Relaxed structures: amorphous Ge29As5Te40Se26

A learned potential made each cell by melting and quenching, and DFT then relaxed it at 0 K.

A cell of the glass, with its volume free (As4Ge29Se26Te40), relaxed in r2SCAN+rVV10:
99
Lattice="14.753 0 0 0 14.753 0 0 0 14.753" pbc="T T T"
Se 4.904 6.879 0.141
Te 14.496 14.181 0.282
Se 2.783 3.866 0.517
Ge 0.677 4.985 0.528
Ge 5.376 11.596 0.624
Te 0.911 7.611 0.883
Ge 9.432 2.928 0.985
Te 7.788 0.86 1.109
Te 2.927 14.119 1.302
Se 6.968 10.043 1.459
Ge 13.353 1.743 1.564
Ge 12.935 7.609 2.032
Ge 5.716 8.1 1.991
Te 13.158 4.704 2.131
Se 5.182 13.285 2.28
Ge 14.403 12.982 2.561
Se 14.589 10.615 2.809
Se 12.002 13.127 2.902
Se 3.747 8.559 3.217
Se 5.878 2.638 3.285
Te 7.365 6.592 3.258
Te 11.48 1.024 3.488
Te 9.995 3.593 3.525
Te 10.464 9.643 3.493
Ge 1.618 1.677 3.736
Te 8.449 14.216 3.749
Se 1.52 5.623 4.286
Te 1.402 13.751 4.307
Ge 7.919 1.996 4.374
Ge 14.248 4.403 4.523
Ge 11.644 11.626 4.792
Ge 4.811 9.314 5.173
As 14.035 10.794 5.179
Se 14.507 2.232 5.328
Te 7.253 8.403 5.427
Ge 5.284 3.309 5.505
Te 13.591 8.236 5.479
Te 4.912 11.883 5.506
As 10.951 8.154 5.583
Se 12.481 5.144 5.952
Te 2.985 2.154 6.176
Se 4.733 5.561 6.199
Te 9.614 12.71 6.175
Ge 2.506 4.756 6.256
Se 7.241 2.591 6.632
Te 13.348 14.068 6.976
Te 3.185 8.845 7.142
Te 9.431 5.412 7.615
Se 10.509 9.435 7.613
Se 2.403 13.631 7.879
As 4.457 11.031 7.973
Se 9.957 1.292 8.062
Ge 13.479 5.049 8.129
Se 7.03 13.768 8.221
Te 1.276 5.613 8.359
Te 6.805 9.811 8.427
Ge 0.238 12.675 8.385
Ge 11.094 13.734 8.491
Te 14.649 10.107 8.68
Ge 10.589 7.391 8.854
Se 13.335 2.955 9.227
Ge 7.596 1.144 9.422
Se 12.819 6.837 9.546
Te 6.035 4.92 9.735
Ge 7.431 11.992 9.718
Ge 11.09 2.396 9.841
Ge 8.586 5.32 10.079
Ge 3.029 14.289 10.107
Se 4.482 1.388 10.155
Se 9.261 7.497 10.835
Te 9.76 11.497 10.772
Te 14.375 12.731 10.908
Ge 2.807 3.115 11.116
Te 11.933 0.353 11.229
Te 0.863 0.457 11.235
Ge 1.062 10.264 11.168
Se 3.53 12.199 11.216
Se 9.803 3.707 11.357
Ge 5.864 11.793 11.643
Te 2.68 7.621 11.7
Se 7.903 0.317 11.783
Te 6.16 9.217 12.01
Ge 9.806 13.765 12.091
Te 4.827 4.656 12.246
Te 13.555 9.004 12.178
Se 14.521 4.971 13.032
Ge 0.455 7.256 13.058
As 2.037 2.231 13.52
Ge 4.167 8.739 13.562
Te 3.976 0.495 13.668
Se 6.471 12.88 13.683
Te 12.263 11.438 13.917
Te 6.094 2.878 14.132
Te 11.579 2.433 14.384
Te 8.097 4.886 14.644
Te 10.217 9.639 14.589
Te 10.289 13.297 14.617
Te 11.327 7.116 14.651
Te 2.987 10.754 14.734

A cell of the glass, with its volume free (As6Ge29Se26Te40), relaxed in r2SCAN+rVV10:
101
Lattice="14.9282 0 0 0 14.9282 0 0 0 14.9282" pbc="T T T"
Se 5.051 9.281 0.249
Se 4.73 5.197 0.258
Se 8.88 11.411 0.257
Se 9.881 0.799 0.358
Ge 0.942 6.528 0.579
Te 0.962 3.948 0.791
Te 8.981 4.497 0.796
Se 1.01 14.487 0.894
Se 13.723 7.236 1.264
Se 3.988 12.651 1.278
Ge 4.741 7.254 1.415
Ge 11.621 13.841 1.542
Te 10.311 7.993 2.041
Ge 2.16 9.887 1.987
Te 13.843 0.429 2.097
As 4.537 10.556 2.276
Ge 5.487 4.491 2.504
Ge 9.319 11.574 2.625
Te 7.441 2.853 2.661
Te 2.326 7.37 2.748
Ge 2.124 13.341 2.656
Se 11.665 11.808 2.925
Se 7.519 13.146 2.954
Se 6.307 6.694 3.071
Te 11.763 4.397 3.405
Te 8.392 9.32 3.541
Te 0.707 11.347 3.568
Te 1.85 2.206 4.076
Te 14.234 5.173 4.288
Se 9.988 0.636 4.421
Te 3.772 4.116 4.489
Te 2.857 14.665 4.803
Ge 7.946 14.403 4.932
Ge 10.781 5.874 5.343
As 6.166 1.202 5.463
Te 11.573 8.371 5.547
Se 13.715 14.917 5.56
Te 8.252 5.27 5.677
Te 3.663 10.99 5.852
Ge 11.392 14.612 6.081
Se 5.085 7.548 6.161
Te 6.183 9.884 6.372
Te 10.762 12.096 6.524
Ge 13.857 5.022 6.869
Te 8.157 12.896 7.081
Te 13.942 10.77 7.177
Te 7.639 2.269 7.291
Se 11.551 4.824 7.34
As 6.091 0.211 7.787
Ge 13.69 0.903 7.767
Se 14.83 7.009 7.772
Ge 12.866 8.42 7.817
Te 2.634 12.563 7.852
Se 11.341 1.038 8.061
Te 0.207 3.095 8.176
Te 8.333 6.394 8.23
Ge 5.765 6.849 8.3
Se 4.32 4.985 8.697
Se 4.274 1.112 9.169
Ge 10.155 10.685 9.373
Ge 13.66 12.117 9.417
Te 2.785 8.385 9.504
Te 0.04 14.366 9.511
Ge 2.489 10.912 9.949
As 5.349 8.617 9.954
Te 11.668 8.409 10.085
Te 12.993 4.185 10.267
Se 11.568 12.455 10.395
Se 7.903 0.149 10.503
Ge 5.781 1.15 11.004
Ge 4.76 4.844 11.027
Te 0.19 10.966 11.224
Te 10.474 5.165 11.333
Se 6.525 3.363 11.539
Te 8.33 10.955 11.459
Te 11.551 0.97 11.589
Te 4.364 11.555 11.644
Se 2.539 4.571 11.913
Te 5.839 7.025 11.958
Te 14.603 7.178 12.204
Ge 8.29 13.416 12.212
Te 0.604 1.348 12.519
Te 2.611 13.584 12.463
Ge 14.396 4.114 12.61
Ge 10.683 3.065 12.843
Ge 4.734 0.069 12.951
Se 9.012 8.084 13.165
Ge 10.361 14.326 13.347
As 1.881 7.743 13.57
Ge 2.307 2.94 13.702
Ge 10.461 6.252 13.84
As 8.623 2.532 14.019
Ge 12.715 7.549 14.01
Se 12.288 9.888 13.978
Ge 13.145 0.997 14.08
Se 12.304 13.166 14.146
Te 6.543 13.582 14.129
Se 12.529 3.676 14.283
Te 1.174 10.088 14.531
Te 4.346 1.819 14.811
Ge 10.099 9.442 14.767

A cell of the glass, with its volume free (As4Ge29Se26Te40), relaxed in r2SCAN+rVV10:
99
Lattice="14.7947 0 0 0 14.7947 0 0 0 14.7947" pbc="T T T"
Te 10.561 1.419 0.017
Se 6.668 9.424 0.095
Ge 1.808 13.125 0.105
Ge 8.011 1.801 0.441
Te 2.926 7.487 0.726
Te 6.333 14.627 0.727
Se 12.185 6.133 0.898
Se 14.481 13.709 0.912
Te 8.37 5.832 0.977
Ge 8.537 10.528 1.036
As 12.928 3.861 1.241
Ge 0.161 6.731 1.202
Ge 1.317 9.717 1.544
Te 3.711 13.018 1.845
Te 11.192 14.334 1.856
Te 13.556 9.878 1.988
Te 0.741 4.219 2.214
Ge 4.924 4.097 2.262
Se 9.783 9.117 2.565
Se 7.51 11.976 2.633
Te 7.422 3.115 2.743
Ge 5.75 0.989 3.087
Se 3.695 2.24 3.076
Ge 7.629 7.507 3.063
Se 11.545 3.548 3.166
Ge 2.69 11.051 3.198
Ge 3.609 7.537 3.25
Se 4.635 9.647 3.598
Ge 11.962 1.264 3.691
Te 14.485 0.882 4.008
Se 5.057 5.805 3.981
Ge 8.85 10.73 4.174
Te 8.636 14.488 4.392
Te 9.387 6.069 4.546
Ge 0.697 5.423 4.561
Se 1.637 7.626 4.556
Te 13.11 6.238 5.179
Te 10.538 12.258 5.368
Te 5.58 14.452 5.354
Ge 2.152 12.077 5.452
Te 2.766 14.604 5.626
Te 10.428 1.215 5.834
Te 7.196 9.589 5.776
Ge 14.503 2.56 6.035
Se 1.754 3.839 5.986
Te 14.433 11.753 6.238
Te 11.53 9.674 6.286
As 12.619 4.111 6.622
Se 3.721 10.951 6.889
Te 8.417 5.94 7.122
Te 7.385 3.306 7.332
Se 4.843 3.632 7.251
Te 4.694 7.668 7.441
Te 9.211 9.118 7.684
Te 14.163 0.951 8.032
Se 0.573 8.539 8.42
Te 14.04 5.146 8.587
Ge 0.369 10.913 8.602
Ge 4.823 5.464 8.8
Ge 2.698 11.596 8.941
Se 6.577 12.784 8.891
Ge 2.816 8.183 9.2
Se 10.356 12.522 9.305
Se 2.88 13.903 9.326
Ge 14.547 2.857 9.743
Te 11.876 8.442 9.713
Te 9.805 1.816 9.808
Te 7.055 5.155 10.225
Te 5.594 1.61 10.294
Te 2.724 5.834 10.321
Ge 5.028 13.891 10.345
Se 1.975 2.361 10.459
Ge 8.293 12.558 10.49
Ge 11.538 10.872 10.605
Te 3.566 10.068 10.833
Te 13.961 11.86 10.776
Te 11.754 0.365 11.097
Se 7.881 10.439 11.435
Ge 7.851 1.396 11.532
Ge 13.121 2.486 11.722
Te 5.96 7.071 12.029
Te 13.46 8.245 11.978
Te 11.386 4.392 12.131
Se 8.27 14.022 12.412
Ge 9.991 10.29 12.521
Te 4.686 12.802 12.695
As 1.754 3.151 12.751
As 2.513 14.259 12.846
Se 7.598 3.09 13.259
Ge 12.922 6.095 13.322
Se 10.038 8.053 13.338
Se 14.599 1.838 13.459
Se 0.464 5.924 13.665
Ge 7.755 7.523 13.886
Te 3.489 1.645 14.001
Se 1.359 10.84 14.15
Se 10.085 11.707 14.458
Ge 13.639 11.565 14.603
Te 4.529 4.937 14.705

A cell of the glass, with its volume free (As6Ge29Se26Te40), relaxed in r2SCAN+rVV10:
101
Lattice="14.7453 0 0 0 14.7453 0 0 0 14.7453" pbc="T T T"
Ge 9.898 11.906 0.056
Ge 0.958 13.995 0.219
Te 0.034 3.235 0.494
Ge 9.279 3.623 0.592
Te 14.144 11.883 0.663
Ge 6.466 12.221 1.004
Se 2.692 9.182 1.163
Te 9.167 7.591 1.296
As 4.065 12.728 1.282
Te 4.254 0.526 1.934
Se 6.071 10.087 2.014
Te 12.602 1.678 2.15
Ge 0.808 10.279 2.183
Se 11.625 5.49 2.549
Se 5.547 6.916 2.455
As 9.718 11.657 2.508
Te 1.588 0.209 2.593
Ge 8.293 9.611 2.655
Ge 3.273 7.586 2.88
Se 14.13 8.482 2.875
Te 7.851 13.419 2.861
Te 1.747 5.558 3.071
Ge 9.405 5.968 3.316
Te 7.884 3.787 3.356
Ge 12.021 14.053 3.426
Te 3.727 3.408 3.773
Ge 5.686 5.06 3.937
Te 12.683 3.693 4.044
Te 5.872 1.308 4.544
Te 1.252 11.422 4.477
Se 10.051 0.383 4.594
Ge 8.063 8.769 4.981
Ge 14.363 9.427 5.078
Te 12.061 10.704 5.12
Se 9.657 7.066 5.423
Te 3.504 8.748 5.364
Se 13.513 14.56 5.555
Se 0.751 3.028 5.791
Ge 5.954 7.937 6.101
Se 2.393 14.274 6.169
Se 5.877 5.598 6.281
As 2.414 6.502 6.316
Te 8.753 10.867 6.397
Se 5.128 12.056 6.444
Ge 11.4 0.637 6.492
Te 7.645 2.439 6.477
Ge 0.249 7.665 6.827
Ge 12.761 12.56 6.777
Se 13.201 6.095 6.951
Ge 1.821 1.554 7.249
Te 11.299 3.08 7.463
Se 4.171 2.439 7.804
Te 7.646 0.071 7.877
Ge 14.077 3.847 7.855
Ge 6.629 10.924 7.905
Se 14.552 11.61 7.941
Ge 3.785 13.383 7.864
Se 11.173 13.665 8.165
Te 10.276 9.027 8.404
Te 5.774 8.612 8.622
Ge 5.226 0.425 8.741
As 2.994 6.94 8.757
Te 1.02 8.654 9.204
Te 0.34 1.043 9.338
Se 1.844 4.864 9.421
Ge 0.569 13.197 9.602
Se 2.791 12.273 9.698
Se 7.448 11.959 9.867
Ge 3.803 3.6 9.956
Ge 10.852 2.998 10.168
Se 5.736 4.968 10.156
Se 9.173 4.72 10.329
Ge 13.805 6.473 10.342
As 7.378 3.123 10.402
Ge 9.129 10.248 10.452
Te 11.369 7.681 10.743
Te 9.662 0.675 10.891
Se 5.296 0.581 11.119
Te 13.168 3.759 11.053
Te 11.099 11.838 11.151
As 3.304 1.857 11.693
Te 8.359 8.014 11.789
Te 4.709 10.343 11.769
Te 14.292 12.827 11.87
Ge 12.633 9.854 12.057
Te 2.224 8.976 12.364
Ge 6.938 3.269 12.904
Te 14.379 7.198 12.971
Te 1.157 4.815 13.09
Te 3.643 6.573 13.08
Te 6.058 8.529 13.324
Ge 10.055 0.956 13.458
Te 14.463 1.058 13.47
Te 4.383 3.284 13.64
Se 11.067 3.041 13.659
Se 7.758 12.078 13.712
Te 3.055 13.114 13.656
Se 7.718 5.187 14.019
Te 11.295 9.773 14.411
Te 7.685 1.339 14.631
Se 11.236 13.92 14.611

A cell of the glass, with its volume free (As4Ge29Se26Te40), relaxed in r2SCAN+rVV10:
99
Lattice="14.8492 0 0 0 14.8492 0 0 0 14.8492" pbc="T T T"
Se 8.513 4.346 0.202
Ge 13.175 7.903 0.541
Te 0.749 12.513 0.575
Ge 6.596 5.601 0.986
Te 3.011 0.622 1.205
Te 9.842 14.084 1.246
As 10.469 1.763 1.32
As 2.905 11.246 1.295
Te 4.648 13.269 1.546
Te 4.852 3.844 1.896
Te 10.842 7.495 1.896
Te 6.758 10.658 2.026
Te 12.84 1.788 2.506
Te 14.379 9.43 2.481
Te 3.591 7.955 2.771
Te 10.271 9.959 2.943
Te 12.199 4.437 2.957
Se 7.513 6.534 3.011
Ge 0.395 13.256 3.039
Te 8.915 2.873 3.243
Ge 6.115 8.421 3.235
Te 1.583 0.686 3.542
Ge 3.871 5.505 3.584
Te 12.702 13.312 3.603
Te 7.069 0.925 3.779
Se 1.686 4.635 3.927
Ge 14.146 7.089 3.889
Ge 12.594 10.707 3.913
Se 1.524 11.62 4.369
Ge 6.827 11.315 4.601
Te 5.037 13.124 5.194
Se 12.068 7.374 5.481
Se 6.419 9.114 5.468
Se 10.891 0.696 5.625
Ge 12.108 4.929 5.62
Se 5.229 5.633 5.55
Te 9.087 12.162 5.605
Ge 8.634 14.746 5.622
Se 0.847 7.937 5.792
Ge 1.306 5.577 6.087
Ge 0.51 12.027 6.456
Te 13.042 10.665 6.635
Te 9.739 4.54 6.665
Te 3.678 1.35 6.829
Se 14.836 14.315 6.839
Te 14.177 4.221 7.178
Ge 3.506 5.557 7.178
Ge 10.075 2.052 7.398
Ge 13.684 8.032 7.398
Se 8.03 0.869 7.747
As 5.543 13.052 7.815
Se 1.989 10.943 7.918
Se 5.555 10.655 8.01
Ge 1.855 0.047 8.264
Ge 3.619 3.449 8.311
Se 8.217 8.19 8.749
Ge 3.201 12.883 8.652
Te 4.02 7.535 8.766
Te 11.734 14.046 9.279
Te 11.794 1.934 9.352
Te 6.077 3.824 9.445
Se 1.73 3.615 9.568
Ge 7.187 10.164 9.636
Se 8.59 12.067 9.723
Se 10.903 5.898 9.856
Se 11.592 9.698 9.941
Ge 9.93 8.019 10.347
Te 1.215 0.971 10.622
Te 5.797 1.316 10.588
Se 14.404 5.183 10.934
Se 3.071 6.723 11.033
Se 3.55 12.595 10.96
Te 0.594 9.167 11.231
Ge 5.133 5.571 11.457
Te 1.051 13.101 11.526
Ge 12.458 6.327 11.592
Se 5.911 9.626 11.559
Ge 12.96 8.778 11.68
Ge 10.843 13.729 11.708
As 9.407 11.668 11.967
Se 9.598 0.838 12.269
Ge 6.742 7.457 12.257
Te 8.398 4.263 12.49
Ge 6.395 2.578 12.763
Te 9.28 7.993 12.88
Se 4.544 4.018 13.193
Te 12.998 13.76 13.224
Te 12.653 1.709 13.301
Ge 14.77 4.841 13.279
Se 7.539 12.515 13.253
Te 12.057 9.843 13.848
Te 3.293 10.22 13.76
Te 0.48 2.36 13.851
Te 12.185 5.193 13.943
Ge 0.907 8.879 13.906
Ge 8.387 14.591 14.017
Te 1.858 6.281 14.202
Se 6.499 1.102 14.613
Te 5.469 7.635 14.566

A cell of the glass, with its volume free (As6Ge29Se26Te40), relaxed in r2SCAN+rVV10:
101
Lattice="14.8134 0 0 0 14.8134 0 0 0 14.8134" pbc="T T T"
Te 3.205 5.305 0.044
Se 11.295 6.041 0.091
Se 11.022 2.05 0.387
As 11.73 13.448 0.81
Te 6.818 10.026 0.998
Ge 4.543 1.302 1.132
Se 2.413 2.33 1.134
Se 13.585 11.906 1.05
Se 4.348 13.693 1.117
Se 9.753 12.088 1.273
Te 14.513 4.061 1.539
Ge 4.823 8.559 1.718
Ge 1.244 0.271 1.784
Te 8.205 4.196 1.814
Ge 12.377 5.4 2.137
Ge 9.645 2.1 2.311
Se 8.337 0.12 2.384
Se 13.908 1.133 2.506
Te 0.873 7.879 2.507
Te 11.393 9.167 2.505
Te 5.382 6.452 3.155
Ge 13.193 7.475 3.233
Ge 12.853 11.182 3.21
Se 5.129 2.19 3.29
Te 1.209 12.751 3.642
Te 3.925 9.997 3.751
Te 7.925 11.884 4.042
Ge 6.875 0.82 4.106
Ge 11.254 4.527 4.198
Se 10.97 2.16 4.283
Te 11.619 13.223 4.31
Ge 13.99 14.343 4.253
Ge 1.983 6.934 4.683
Te 1.907 4.304 4.758
Te 9.127 5.895 4.832
Se 14.623 10.797 4.75
Te 5.687 13.426 4.887
As 4.275 7.796 5.112
Ge 13.107 7.165 5.7
Se 12.992 4.764 5.816
Te 8.05 9.767 5.779
Se 8.129 1.832 5.877
As 10.65 10.172 6.126
Te 0.524 0.356 6.352
Se 5.661 4.361 6.554
Te 0.628 7.893 6.719
Ge 3.309 4.358 6.938
Te 4.401 0.281 7.094
Ge 6.229 2.145 7.259
Ge 9.782 6.599 7.27
As 11.618 8.248 7.401
Te 11.475 0.472 7.687
Te 9.037 13.669 7.658
Te 2.27 12.365 8.044
Ge 10.556 11.626 8.155
Se 10.217 4.47 8.373
Te 7.711 7.683 8.375
Te 14.076 1.779 8.473
Se 12.786 12.5 8.487
Te 2.854 2.303 8.565
Te 2.822 6.343 8.559
Te 4.151 10.512 8.813
Te 6.461 12.204 8.799
Ge 7.33 5.166 9.297
Te 13.72 6.186 9.317
Te 13.659 10.262 9.51
Se 6.817 2.041 9.592
Te 10.508 0.965 10.244
Ge 11.567 5.089 10.261
Te 10.123 10.375 10.381
Ge 4.701 2.841 10.454
Te 4.799 5.522 10.486
Ge 1.897 13.11 10.545
Te 0.172 0.323 10.933
Te 2.077 8.61 10.878
Ge 7.66 11.139 10.868
Te 12.364 2.72 11.251
Se 10.524 6.768 11.542
Ge 14.729 7.167 11.548
Se 6.244 9.356 11.582
Te 4.222 14.049 11.626
Ge 8.339 5.709 11.664
Ge 1.425 10.956 11.921
As 13.77 11.015 12.024
Ge 3.577 1.862 12.534
Se 8.944 3.544 12.576
Se 0.136 5.039 12.562
Se 7.648 12.693 12.713
Te 13.42 8.721 13.199
Se 11.403 13.198 13.198
Se 9.755 9.417 13.468
Ge 7.429 8.834 13.589
Ge 9.58 11.797 13.734
Se 7.359 6.481 13.778
Te 5.892 2.103 13.907
Se 2.768 11.013 13.935
Ge 3.07 13.36 13.938
Te 0.647 14.282 13.998
Te 3.653 7.932 14.252
Ge 9.904 4.1 14.66
As 0.655 5.964 14.797
